Relaxed structures from a DFT study of Nb on S's site in free-standing monolayer 2H-MoS2

They can include metastable forms and reference structures, such as a clean host or a free molecule. Learned potentials proposed many of the starting structures, and made any amorphous part.

A slab (Mo36NbS71, charge -2, net moment 1 μB), relaxed in r2SCAN+rVV10:
108
Lattice="19.0338 0 0 -9.5169 16.4837 0 0 0 19" pbc="T T F"
S -0.023 1.817 7.733
S 15.778 1.801 7.789
S -1.566 4.67 7.791
S -7.84 15.538 7.79
S 7.862 15.51 7.788
S 3.183 1.831 7.86
S 6.345 1.838 7.935
S 12.657 1.83 7.913
S 1.592 4.586 7.86
S 4.763 4.58 7.93
S 11.098 4.581 7.947
S 14.273 4.584 7.906
S -3.174 7.348 7.917
S 3.179 7.321 7.935
S 12.691 7.331 7.944
S 0.012 7.368 7.901
S -4.753 10.075 7.944
S -1.582 10.085 7.938
S 1.591 10.082 7.943
S 7.931 10.067 7.948
S 11.109 10.071 7.944
S -6.325 12.806 7.918
S -3.158 12.817 7.938
S 0 12.819 7.946
S 3.163 12.811 7.941
S 6.328 12.792 7.913
S 9.522 12.815 7.906
S 4.715 15.542 7.895
S -4.714 15.555 7.901
S -1.575 15.566 7.943
S 1.574 15.563 7.941
S 9.508 1.834 7.952
S 7.931 4.58 7.956
S 6.347 7.324 7.956
S 9.516 7.325 7.957
S 4.757 10.063 7.952
Mo 17.408 2.764 9.239
Mo 9.512 16.438 9.237
Mo 3.188 0.009 9.409
Mo 15.865 0.002 9.391
Mo 1.515 2.704 9.354
Mo 14.269 2.722 9.425
Mo -3.135 5.496 9.437
Mo 0.015 5.501 9.409
Mo 7.907 13.743 9.426
Mo -7.909 13.767 9.437
Mo 6.347 0.001 9.483
Mo 9.517 -0.001 9.502
Mo 12.689 0.004 9.475
Mo 4.729 2.744 9.464
Mo 7.919 2.748 9.505
Mo 11.106 2.745 9.497
Mo 3.155 5.469 9.464
Mo 6.336 5.489 9.504
Mo 9.519 5.494 9.51
Mo 12.701 5.492 9.483
Mo -4.747 8.242 9.493
Mo -1.583 8.244 9.475
Mo 1.589 8.241 9.483
Mo 4.754 8.23 9.505
Mo 7.932 8.243 9.51
Mo 11.106 8.243 9.505
Mo -6.338 10.997 9.494
Mo -3.167 10.991 9.497
Mo 0.002 10.99 9.5
Mo 3.172 10.988 9.502
Mo 6.345 10.992 9.498
Mo 9.521 11 9.483
Mo -4.753 13.736 9.475
Mo -1.583 13.736 9.5
Mo 1.582 13.733 9.499
Mo 4.763 13.733 9.475
S -1.509 4.484 10.929
S -7.974 15.682 10.929
S 3.049 1.823 10.971
S 6.306 1.831 11.039
S 12.722 1.831 11.03
S 16.04 1.812 10.989
S 1.517 4.474 10.97
S 4.723 4.557 11.034
S 11.123 4.578 11.05
S 14.32 4.552 10.99
S -3.15 7.299 11.027
S 0.001 7.299 11.01
S 3.154 7.291 11.039
S 12.705 7.317 11.048
S -4.755 10.074 11.049
S -1.583 10.063 11.048
S 11.104 10.09 11.048
S -3.178 12.827 11.048
S 3.184 12.828 11.047
S 6.361 12.848 11.03
S -6.356 12.852 11.028
S 9.518 12.871 10.991
S -4.779 15.581 11.01
S 1.599 15.573 11.047
S 4.791 15.586 10.995
S 8.002 15.726 10.986
S 9.516 1.832 11.056
S 7.924 4.576 11.062
S 6.339 7.32 11.062
S 9.521 7.328 11.063
S 1.587 10.064 11.051
S 4.759 10.07 11.056
S 7.94 10.09 11.05
S 0 12.819 11.057
S -1.592 15.571 11.051
Nb -0.458 1.559 11.267

A slab (Mo36NbS71, charge -2, net moment 3 μB), relaxed in r2SCAN+rVV10:
108
Lattice="19.0338 0 0 -9.5169 16.4837 0 0 0 19" pbc="T T F"
S -0.017 1.821 7.72
S 15.777 1.802 7.781
S -1.565 4.666 7.792
S -7.845 15.542 7.792
S 7.866 15.509 7.783
S 3.186 1.831 7.854
S 6.346 1.838 7.931
S 9.507 1.833 7.946
S 12.654 1.828 7.905
S 1.594 4.59 7.854
S 4.765 4.582 7.925
S 11.099 4.581 7.943
S 14.273 4.583 7.901
S -3.174 7.344 7.918
S 3.179 7.324 7.931
S 12.692 7.332 7.942
S 0.011 7.369 7.898
S -4.754 10.075 7.944
S -1.584 10.084 7.937
S 1.589 10.083 7.94
S 4.756 10.063 7.947
S 7.931 10.068 7.944
S 11.11 10.072 7.942
S -6.33 12.808 7.918
S -3.161 12.816 7.937
S -0.003 12.818 7.943
S 3.161 12.81 7.935
S 6.325 12.79 7.906
S 9.52 12.814 7.902
S 4.717 15.542 7.889
S -4.716 15.555 7.898
S -1.576 15.564 7.939
S 1.572 15.562 7.935
S 7.933 4.58 7.951
S 6.347 7.326 7.951
S 9.518 7.326 7.954
Mo 17.414 2.753 9.233
Mo 9.507 16.453 9.235
Mo 1.518 2.708 9.345
Mo 3.189 0.011 9.405
Mo 15.874 0.005 9.38
Mo 14.266 2.719 9.418
Mo -3.138 5.49 9.436
Mo 0.02 5.503 9.405
Mo 7.902 13.741 9.418
Mo -7.918 13.767 9.437
Mo 6.346 0.001 9.479
Mo 9.517 -0.002 9.498
Mo 12.685 0.004 9.467
Mo 4.73 2.743 9.459
Mo 7.921 2.747 9.5
Mo 11.105 2.743 9.491
Mo 3.156 5.472 9.459
Mo 6.339 5.49 9.498
Mo 9.52 5.495 9.505
Mo 12.702 5.492 9.479
Mo -4.748 8.24 9.493
Mo -1.582 8.243 9.474
Mo 1.589 8.242 9.479
Mo 4.754 8.232 9.501
Mo 7.933 8.243 9.506
Mo 11.108 8.243 9.503
Mo -6.34 10.998 9.493
Mo -3.167 10.991 9.497
Mo 0.001 10.99 9.498
Mo 3.172 10.989 9.498
Mo 6.343 10.992 9.492
Mo 9.522 11 9.48
Mo -4.755 13.739 9.474
Mo -1.585 13.735 9.497
Mo 1.581 13.733 9.494
Mo 4.76 13.73 9.467
S -1.503 4.474 10.924
S -7.978 15.689 10.924
S 3.049 1.825 10.964
S 6.307 1.832 11.035
S 12.721 1.828 11.025
S 16.038 1.815 10.969
S 1.52 4.474 10.965
S 14.318 4.546 10.987
S 4.725 4.558 11.028
S 11.123 4.576 11.045
S -3.149 7.294 11.026
S 0.003 7.298 11.008
S 3.154 7.292 11.035
S 12.705 7.315 11.047
S -4.756 10.074 11.049
S -1.583 10.063 11.046
S 1.587 10.065 11.048
S 7.939 10.09 11.046
S 11.103 10.091 11.047
S -3.179 12.827 11.046
S 3.183 12.829 11.042
S 6.358 12.849 11.026
S -6.36 12.855 11.026
S 9.509 12.872 10.988
S -4.78 15.583 11.008
S -1.592 15.572 11.047
S 1.599 15.572 11.042
S 4.796 15.588 10.983
S 8.009 15.733 10.971
S 9.515 1.831 11.051
S 7.925 4.576 11.056
S 6.34 7.321 11.057
S 9.522 7.328 11.06
S 4.758 10.071 11.052
S -0.001 12.82 11.053
Nb -0.439 1.588 11.28

A slab (Mo36NbS71, charge -2, net moment 1 μB), relaxed in HSE06:
108
Lattice="18.902 0 0 -9.451 16.3696 0 0 0 19" pbc="T T F"
S 0 1.828 7.706
S 3.21 1.812 7.8
S 15.696 1.813 7.803
S -1.575 4.584 7.83
S 1.574 4.585 7.83
S -7.797 15.42 7.776
S 7.798 15.422 7.778
S 6.322 1.824 7.906
S 9.451 1.821 7.933
S 12.582 1.823 7.907
S 4.735 4.558 7.91
S 7.881 4.555 7.941
S 11.02 4.555 7.94
S 14.166 4.559 7.907
S -3.156 7.279 7.926
S 0 7.295 7.909
S 3.156 7.277 7.93
S 6.303 7.283 7.95
S 12.599 7.283 7.948
S -4.726 9.998 7.947
S -1.574 10.002 7.939
S 1.576 10.002 7.94
S 11.025 10.007 7.949
S -6.294 12.716 7.915
S -3.139 12.717 7.928
S 0.001 12.719 7.936
S 3.142 12.716 7.931
S 6.296 12.718 7.919
S 9.45 12.73 7.905
S -4.672 15.433 7.869
S 4.675 15.434 7.871
S -1.557 15.451 7.921
S 1.56 15.451 7.922
S 9.45 7.282 7.957
S 4.726 9.997 7.95
S 7.876 10.006 7.95
Mo 0.002 0.005 9.204
Mo 1.573 2.689 9.284
Mo 17.332 2.691 9.286
Mo 3.177 0.013 9.357
Mo 15.726 0.014 9.361
Mo 4.718 2.721 9.422
Mo 14.186 2.723 9.421
Mo -3.136 5.435 9.438
Mo -0.001 5.441 9.404
Mo 3.133 5.432 9.441
Mo -7.874 13.669 9.423
Mo 7.876 13.672 9.426
Mo -3.143 16.367 9.446
Mo 3.145 16.367 9.447
Mo 9.452 -0.001 9.473
Mo 7.874 2.728 9.475
Mo 11.029 2.728 9.475
Mo 6.297 5.454 9.48
Mo 9.451 5.458 9.493
Mo 12.605 5.454 9.478
Mo -4.72 8.177 9.489
Mo -1.575 8.174 9.472
Mo 1.575 8.173 9.473
Mo 4.72 8.176 9.492
Mo 7.875 8.191 9.5
Mo 11.027 8.191 9.499
Mo -6.3 10.922 9.486
Mo -3.148 10.909 9.486
Mo 0.001 10.905 9.486
Mo 3.149 10.909 9.488
Mo 6.3 10.923 9.489
Mo 9.451 10.935 9.481
Mo -4.722 13.642 9.451
Mo -1.572 13.637 9.475
Mo 1.574 13.637 9.476
Mo 4.723 13.644 9.453
S 3.045 1.805 10.916
S 15.857 1.809 10.917
S -1.518 4.426 10.928
S 1.513 4.422 10.93
S -7.925 15.62 10.89
S 7.929 15.625 10.893
S 6.27 1.815 10.994
S 9.451 1.816 11.02
S 12.633 1.816 10.994
S 4.697 4.518 10.992
S 7.868 4.541 11.028
S 11.035 4.541 11.028
S 14.204 4.521 10.991
S -3.135 7.236 11.013
S -0.001 7.228 10.993
S 3.134 7.234 11.015
S 6.293 7.268 11.036
S 9.451 7.276 11.042
S 12.61 7.268 11.034
S -4.724 10.003 11.032
S -1.573 9.989 11.027
S 1.573 9.989 11.029
S 4.724 10.002 11.034
S 7.88 10.025 11.035
S 11.023 10.026 11.033
S -3.159 12.741 11.016
S 0 12.729 11.025
S 3.16 12.741 11.018
S -6.315 12.775 11
S 6.318 12.777 11.002
S 9.452 12.791 10.986
S -4.748 15.48 10.962
S -1.581 15.464 11.011
S 1.583 15.465 11.012
S 4.749 15.482 10.965
Nb 0.014 1.526 11.294

A slab (Mo36NbS71, charge +1), relaxed in HSE06:
108
Lattice="18.902 0 0 -9.451 16.3696 0 0 0 19" pbc="T T F"
S -0.002 1.817 7.756
S 3.152 1.829 7.94
S 15.669 1.782 7.86
S 1.585 4.543 7.94
S -1.564 4.636 7.856
S -7.793 15.425 7.856
S 7.803 15.406 7.86
S 6.297 1.832 8.007
S 9.445 1.827 8.02
S 12.586 1.832 7.996
S 4.729 4.549 8.004
S 7.871 4.549 8.024
S 11.015 4.55 8.014
S 14.161 4.552 7.971
S -3.157 7.289 7.98
S 0.015 7.313 7.966
S 3.16 7.265 8.007
S 6.3 7.27 8.024
S 9.445 7.272 8.021
S 12.595 7.278 8.005
S -4.725 10.004 8.001
S -1.57 10.016 7.996
S 1.587 10.012 8.007
S 4.73 9.994 8.02
S 7.873 9.992 8.014
S 11.025 9.996 8.005
S -6.292 12.719 7.98
S -3.137 12.73 7.996
S 0.009 12.737 8.009
S 3.152 12.726 8.009
S 6.305 12.712 7.997
S 9.448 12.715 7.971
S 4.695 15.442 7.976
S -4.686 15.454 7.966
S -1.562 15.466 8.006
S 1.571 15.465 8.009
Mo 17.313 2.722 9.282
Mo 9.438 16.36 9.282
Mo 1.478 2.672 9.437
Mo 3.156 0.012 9.466
Mo 6.301 0.004 9.543
Mo 12.609 0.008 9.543
Mo 15.761 0.005 9.458
Mo 4.693 2.73 9.537
Mo 14.202 2.735 9.507
Mo -3.138 5.441 9.493
Mo 3.136 5.428 9.537
Mo 0.013 5.455 9.466
Mo 12.605 5.456 9.548
Mo -4.722 8.182 9.546
Mo -1.571 8.183 9.528
Mo 1.579 8.183 9.543
Mo -6.301 10.917 9.546
Mo -3.148 10.914 9.547
Mo 9.452 10.917 9.548
Mo -4.725 13.645 9.528
Mo 4.737 13.643 9.543
Mo -7.883 13.659 9.493
Mo 7.895 13.66 9.507
Mo 9.455 0.006 9.563
Mo 7.866 2.731 9.568
Mo 11.028 2.734 9.563
Mo 6.292 5.452 9.57
Mo 9.449 5.457 9.571
Mo 4.723 8.174 9.568
Mo 7.875 8.182 9.571
Mo 11.026 8.184 9.561
Mo 0.006 10.914 9.553
Mo 3.157 10.913 9.563
Mo 6.307 10.912 9.563
Mo -1.571 13.645 9.553
Mo 1.583 13.646 9.559
S 3.037 1.798 11.036
S 15.88 1.807 11.044
S -1.503 4.44 10.97
S 1.501 4.459 11.036
S -7.933 15.575 10.97
S 7.93 15.577 11.044
S 6.265 1.818 11.097
S 9.45 1.823 11.113
S 12.639 1.832 11.083
S 4.696 4.53 11.1
S 7.869 4.545 11.12
S 14.209 4.544 11.063
S 11.037 4.55 11.111
S -3.133 7.243 11.069
S -0.001 7.246 11.057
S 3.132 7.245 11.097
S 6.295 7.27 11.12
S 9.454 7.277 11.118
S 12.611 7.273 11.1
S -4.724 10.005 11.095
S -1.574 9.994 11.091
S 1.576 9.996 11.102
S 4.729 10.001 11.113
S 7.884 10.011 11.111
S 11.029 10.013 11.1
S -3.158 12.738 11.091
S 0.003 12.734 11.103
S 3.166 12.74 11.103
S -6.32 12.763 11.069
S 6.331 12.757 11.084
S 9.465 12.761 11.064
S -4.751 15.474 11.057
S -1.581 15.465 11.102
S 1.59 15.469 11.103
S 4.762 15.481 11.059
Nb -0.468 1.549 11.244

A slab (Mo36NbS71, net moment 1 μB), relaxed in HSE06:
108
Lattice="18.902 0 0 -9.451 16.3696 0 0 0 19" pbc="T T F"
S -0.003 1.817 7.718
S 3.223 1.792 7.799
S 1.563 4.621 7.816
S -7.816 15.406 7.796
S 7.801 15.429 7.814
S 6.31 1.832 7.933
S 12.595 1.827 7.942
S 15.733 1.82 7.87
S -1.588 4.556 7.871
S 4.733 4.551 7.921
S 14.166 4.551 7.938
S -3.162 7.271 7.944
S -0.013 7.306 7.912
S 3.154 7.285 7.931
S -1.584 10.008 7.946
S 1.572 10.011 7.943
S -6.31 12.713 7.933
S -3.147 12.719 7.94
S -0.004 12.731 7.947
S 3.139 12.727 7.943
S 6.292 12.72 7.931
S 9.448 12.72 7.92
S -4.68 15.431 7.887
S -1.565 15.459 7.94
S 1.563 15.461 7.945
S 4.688 15.451 7.911
S 9.451 1.825 7.957
S 11.022 4.55 7.964
S 7.878 4.55 7.959
S 6.301 7.276 7.957
S 9.449 7.274 7.968
S 12.595 7.273 7.964
S -4.733 9.995 7.958
S 4.724 10.002 7.953
S 7.873 9.999 7.957
S 11.022 9.996 7.959
Mo 0.023 0.002 9.24
Mo 1.58 2.702 9.245
Mo 15.742 0.013 9.41
Mo -1.514 2.688 9.364
Mo 3.134 5.439 9.444
Mo -0.017 5.452 9.412
Mo 7.881 13.661 9.444
Mo 11.01 13.662 9.449
Mo -6.293 16.364 9.371
Mo 6.297 0.001 9.469
Mo 9.447 0.001 9.498
Mo 12.597 0.001 9.482
Mo 4.697 2.728 9.451
Mo 7.869 2.729 9.501
Mo 11.029 2.728 9.505
Mo 14.197 2.729 9.469
Mo 15.76 5.433 9.47
Mo 6.29 5.452 9.497
Mo 9.447 5.456 9.514
Mo 12.603 5.453 9.506
Mo -1.581 8.182 9.483
Mo 1.568 8.181 9.476
Mo 4.718 8.18 9.498
Mo 7.871 8.185 9.51
Mo 11.023 8.184 9.514
Mo 14.176 8.177 9.506
Mo -3.156 10.911 9.498
Mo -0.006 10.912 9.494
Mo 3.146 10.913 9.496
Mo 6.298 10.918 9.498
Mo 9.447 10.921 9.496
Mo 12.594 10.914 9.501
Mo -4.731 13.64 9.468
Mo -1.581 13.641 9.491
Mo 1.57 13.642 9.494
Mo 4.722 13.645 9.476
S 1.501 4.432 10.919
S -7.922 15.603 10.948
S 7.936 15.581 10.917
S 3.002 1.784 10.95
S 6.26 1.819 11.019
S 9.447 1.817 11.049
S 12.631 1.817 11.033
S 15.855 1.809 10.97
S -1.516 4.455 10.971
S 4.687 4.532 11.012
S 14.201 4.53 11.032
S -3.137 7.245 11.034
S -0.005 7.242 11.002
S 3.128 7.241 11.019
S 6.287 7.269 11.049
S -4.729 10.003 11.049
S -1.578 9.995 11.041
S 1.569 9.993 11.037
S 4.72 10.004 11.044
S 7.872 10.015 11.049
S -3.165 12.739 11.034
S -0.006 12.732 11.041
S 3.154 12.738 11.037
S -6.324 12.763 11.018
S 6.317 12.765 11.019
S 9.442 12.769 11.011
S -4.759 15.477 10.981
S -1.591 15.465 11.035
S 1.578 15.463 11.04
S 4.748 15.477 11.001
S 7.861 4.543 11.053
S 11.03 4.542 11.058
S 9.445 7.276 11.062
S 12.605 7.27 11.058
S 11.02 10.015 11.053
Nb 0.357 1.597 11.282

A slab (Mo36NbS71, net moment 1 μB), relaxed in HSE06:
108
Lattice="18.902 0 0 -9.451 16.3696 0 0 0 19" pbc="T T F"
S 0.004 1.817 7.718
S 3.229 1.79 7.798
S 1.569 4.621 7.814
S -7.811 15.406 7.798
S 7.809 15.429 7.814
S 6.316 1.831 7.932
S 12.602 1.826 7.941
S 15.74 1.82 7.868
S 14.172 4.55 7.936
S -1.582 4.557 7.868
S 4.738 4.551 7.92
S -3.157 7.271 7.941
S -0.007 7.307 7.909
S 3.16 7.284 7.93
S -1.578 10.008 7.943
S 1.578 10.011 7.941
S -6.304 12.713 7.932
S -3.141 12.719 7.939
S 0.002 12.731 7.945
S 3.146 12.726 7.941
S 6.298 12.719 7.929
S 9.454 12.719 7.92
S -4.675 15.431 7.887
S -1.559 15.459 7.939
S 1.57 15.46 7.943
S 4.695 15.45 7.909
S 9.457 1.824 7.956
S 7.884 4.55 7.957
S 11.028 4.549 7.961
S 6.307 7.276 7.955
S 9.455 7.273 7.965
S 12.601 7.273 7.961
S -4.727 9.995 7.956
S 4.729 10.001 7.951
S 7.878 9.998 7.955
S 11.028 9.996 7.957
Mo 0.028 0.003 9.243
Mo 1.587 2.702 9.244
Mo 15.749 0.012 9.41
Mo -1.508 2.689 9.361
Mo 4.703 2.728 9.45
Mo 3.139 5.438 9.443
Mo -0.012 5.452 9.41
Mo -7.886 13.661 9.45
Mo 7.886 13.66 9.443
Mo -6.288 16.362 9.372
Mo 6.303 0.001 9.468
Mo 9.454 0.001 9.496
Mo 12.604 0.001 9.48
Mo 7.875 2.729 9.5
Mo 11.036 2.728 9.503
Mo 14.204 2.728 9.467
Mo -3.137 5.433 9.467
Mo 6.296 5.451 9.495
Mo 9.453 5.455 9.512
Mo 12.609 5.452 9.504
Mo -4.721 8.177 9.503
Mo -1.575 8.182 9.48
Mo 1.574 8.181 9.474
Mo 4.723 8.18 9.496
Mo 7.877 8.184 9.508
Mo 11.028 8.184 9.512
Mo -6.302 10.914 9.5
Mo -3.15 10.91 9.496
Mo 0 10.912 9.492
Mo 3.152 10.912 9.494
Mo 6.304 10.917 9.496
Mo 9.453 10.92 9.495
Mo -4.725 13.639 9.468
Mo -1.575 13.641 9.49
Mo 1.577 13.642 9.492
Mo 4.728 13.644 9.474
S 3.009 1.785 10.95
S 1.504 4.432 10.918
S -7.917 15.6 10.95
S 7.941 15.579 10.917
S 6.267 1.819 11.018
S 9.454 1.817 11.047
S 12.637 1.817 11.031
S 15.863 1.809 10.969
S -1.511 4.456 10.969
S 4.693 4.532 11.011
S 14.207 4.53 11.029
S -3.131 7.245 11.031
S 0.001 7.242 11
S 3.133 7.241 11.018
S 6.292 7.269 11.048
S -4.723 10.002 11.047
S -1.573 9.995 11.038
S 1.575 9.992 11.035
S 4.726 10.004 11.043
S 7.877 10.014 11.048
S -3.158 12.738 11.033
S 0 12.732 11.039
S 3.16 12.737 11.035
S -6.318 12.762 11.018
S 6.322 12.764 11.018
S 9.447 12.768 11.01
S -4.752 15.475 10.981
S -1.585 15.464 11.033
S 1.584 15.462 11.038
S 4.755 15.476 11
S 7.867 4.543 11.051
S 11.036 4.542 11.055
S 9.451 7.275 11.06
S 12.611 7.269 11.055
S 11.025 10.014 11.051
Nb 0.361 1.609 11.282

A slab (Mo36NbS71, charge -1, net moment 2 μB), relaxed in HSE06:
108
Lattice="18.902 0 0 -9.451 16.3696 0 0 0 19" pbc="T T F"
S -0.004 1.828 7.703
S 3.202 1.813 7.795
S 15.692 1.813 7.795
S -1.579 4.584 7.824
S 1.571 4.584 7.823
S -7.8 15.421 7.766
S 7.792 15.42 7.766
S 6.317 1.824 7.891
S 9.447 1.822 7.914
S 12.576 1.824 7.891
S 4.732 4.561 7.893
S 7.876 4.556 7.923
S 11.018 4.556 7.923
S 14.162 4.561 7.893
S -3.159 7.279 7.914
S -0.004 7.296 7.894
S 3.151 7.279 7.913
S 6.299 7.284 7.93
S 9.447 7.284 7.937
S 12.595 7.284 7.931
S -4.73 10 7.931
S -1.58 10.003 7.922
S 1.572 10.003 7.922
S 4.722 10 7.93
S 7.872 10.007 7.93
S 11.022 10.007 7.931
S -6.3 12.718 7.902
S -3.143 12.717 7.912
S -0.004 12.721 7.917
S 3.135 12.717 7.911
S 6.291 12.717 7.901
S 9.447 12.732 7.891
S -4.677 15.435 7.856
S 4.669 15.435 7.856
S -1.564 15.451 7.904
S 1.555 15.451 7.903
Mo 18.898 -0.001 9.197
Mo 1.567 2.691 9.283
Mo 17.327 2.69 9.283
Mo 3.174 0.01 9.351
Mo 15.72 0.009 9.35
Mo 4.718 2.726 9.411
Mo 14.176 2.726 9.411
Mo -0.004 5.445 9.397
Mo 3.135 5.437 9.429
Mo 15.759 5.436 9.429
Mo -4.724 13.643 9.439
Mo 4.716 13.642 9.438
Mo -7.877 13.67 9.414
Mo 7.867 13.669 9.413
Mo -3.145 16.368 9.433
Mo 3.137 16.367 9.433
Mo 7.871 2.728 9.46
Mo 11.023 2.728 9.46
Mo 6.294 5.457 9.464
Mo 9.447 5.46 9.477
Mo 12.601 5.457 9.465
Mo -1.577 8.178 9.459
Mo 1.569 8.178 9.459
Mo 4.717 8.181 9.475
Mo 7.871 8.192 9.482
Mo 11.023 8.192 9.483
Mo 14.176 8.181 9.476
Mo -6.304 10.922 9.473
Mo -3.152 10.911 9.472
Mo -0.004 10.908 9.471
Mo 3.144 10.91 9.471
Mo 6.296 10.922 9.472
Mo 9.447 10.931 9.466
Mo -1.577 13.638 9.461
Mo 1.568 13.638 9.46
Mo -0.004 16.368 9.458
S 3.047 1.807 10.909
S 15.846 1.806 10.909
S -1.523 4.431 10.923
S 1.516 4.431 10.922
S -7.929 15.621 10.886
S 7.921 15.62 10.885
S 6.27 1.815 10.984
S 9.447 1.816 11.007
S 12.623 1.815 10.983
S 4.698 4.524 10.983
S 7.864 4.542 11.015
S 11.03 4.542 11.015
S 14.196 4.524 10.983
S -3.138 7.24 11.002
S -0.004 7.236 10.985
S 3.131 7.24 11.002
S 6.29 7.27 11.022
S 9.447 7.279 11.029
S 12.604 7.27 11.023
S -4.728 10.006 11.021
S -1.578 9.992 11.016
S 1.57 9.992 11.016
S 4.72 10.006 11.021
S 7.874 10.024 11.021
S 11.019 10.024 11.022
S -3.161 12.74 11.006
S -0.004 12.732 11.013
S 3.152 12.74 11.005
S -6.319 12.774 10.991
S 6.31 12.774 10.991
S 9.446 12.788 10.975
S -4.748 15.481 10.954
S -1.586 15.464 11
S 1.577 15.463 11
S 4.74 15.48 10.953
Nb -0.005 1.51 11.297

A slab (Mo36NbS71, charge +1), relaxed in rev-vdW-DF2:
108
Lattice="19.0201 0 0 -9.5101 16.4719 0 0 0 19" pbc="T T F"
S 0.004 1.828 7.743
S 3.255 1.791 7.848
S 1.576 4.666 7.845
S -7.849 15.503 7.849
S 7.843 15.52 7.845
S 15.85 1.839 7.931
S -1.593 4.572 7.93
S 6.358 1.842 7.987
S 9.518 1.838 8.012
S 12.685 1.842 7.998
S 4.773 4.579 7.96
S 7.938 4.577 8.005
S 11.102 4.577 8.015
S 14.264 4.576 7.995
S -3.178 7.31 7.998
S 3.179 7.335 7.971
S 6.349 7.322 7.996
S 9.518 7.316 8.012
S 12.683 7.314 8.015
S -0.013 7.358 7.957
S -4.758 10.056 8.012
S -1.596 10.074 7.999
S 1.581 10.078 7.988
S 4.757 10.065 7.993
S 7.928 10.058 7.996
S 11.1 10.054 8.005
S -6.342 12.79 7.988
S -3.171 12.805 8.002
S -0.008 12.816 8.001
S 3.158 12.809 7.988
S 6.333 12.797 7.971
S 9.516 12.795 7.96
S -4.723 15.538 7.968
S 4.717 15.549 7.957
S -1.58 15.561 8.001
S 1.573 15.563 7.999
Mo 1.603 2.74 9.289
Mo -9.496 16.46 9.289
Mo -1.485 2.688 9.449
Mo 3.161 0.005 9.468
Mo 15.847 0.011 9.476
Mo 4.73 2.748 9.516
Mo 14.3 2.744 9.548
Mo -3.151 5.462 9.549
Mo -0.011 5.488 9.476
Mo 3.158 5.473 9.501
Mo 1.583 8.234 9.539
Mo 4.756 13.729 9.539
Mo 7.934 13.746 9.501
Mo 11.08 13.747 9.516
Mo 6.334 0.009 9.555
Mo 9.508 0.005 9.575
Mo 12.681 0.004 9.555
Mo 11.107 2.747 9.581
Mo 7.925 2.75 9.575
Mo 6.338 5.488 9.559
Mo 9.514 5.49 9.583
Mo 12.69 5.485 9.582
Mo -1.588 8.233 9.555
Mo 4.754 8.232 9.558
Mo 7.928 8.234 9.572
Mo 11.098 8.233 9.583
Mo 14.269 8.224 9.581
Mo -3.176 10.981 9.575
Mo -0.004 10.982 9.565
Mo 3.169 10.982 9.559
Mo 6.343 10.985 9.558
Mo 9.511 10.984 9.559
Mo 12.675 10.979 9.575
Mo -4.766 13.728 9.555
Mo -1.592 13.731 9.571
Mo 1.582 13.73 9.565
S 1.515 4.466 11
S 7.985 15.672 11
S 3.047 1.819 11.077
S 6.303 1.844 11.115
S 9.512 1.834 11.145
S 12.718 1.828 11.13
S 15.968 1.808 11.067
S -1.507 4.485 11.067
S 4.723 4.57 11.093
S 7.915 4.578 11.142
S 14.298 4.557 11.131
S -3.15 7.289 11.13
S 0.004 7.29 11.088
S 3.154 7.285 11.099
S 6.333 7.317 11.132
S 9.509 7.322 11.15
S -4.757 10.062 11.145
S -1.585 10.058 11.134
S 1.586 10.055 11.123
S 4.755 10.066 11.126
S 7.925 10.075 11.132
S 11.088 10.073 11.143
S -6.37 12.837 11.116
S -3.185 12.819 11.136
S -0.002 12.812 11.135
S 3.18 12.816 11.123
S 6.363 12.843 11.099
S 9.499 12.842 11.093
S -4.792 15.578 11.091
S -1.599 15.566 11.136
S 1.593 15.561 11.134
S 4.784 15.569 11.088
S -7.977 15.671 11.078
S 11.104 4.573 11.152
S 12.687 7.314 11.152
Nb 0.476 1.557 11.257
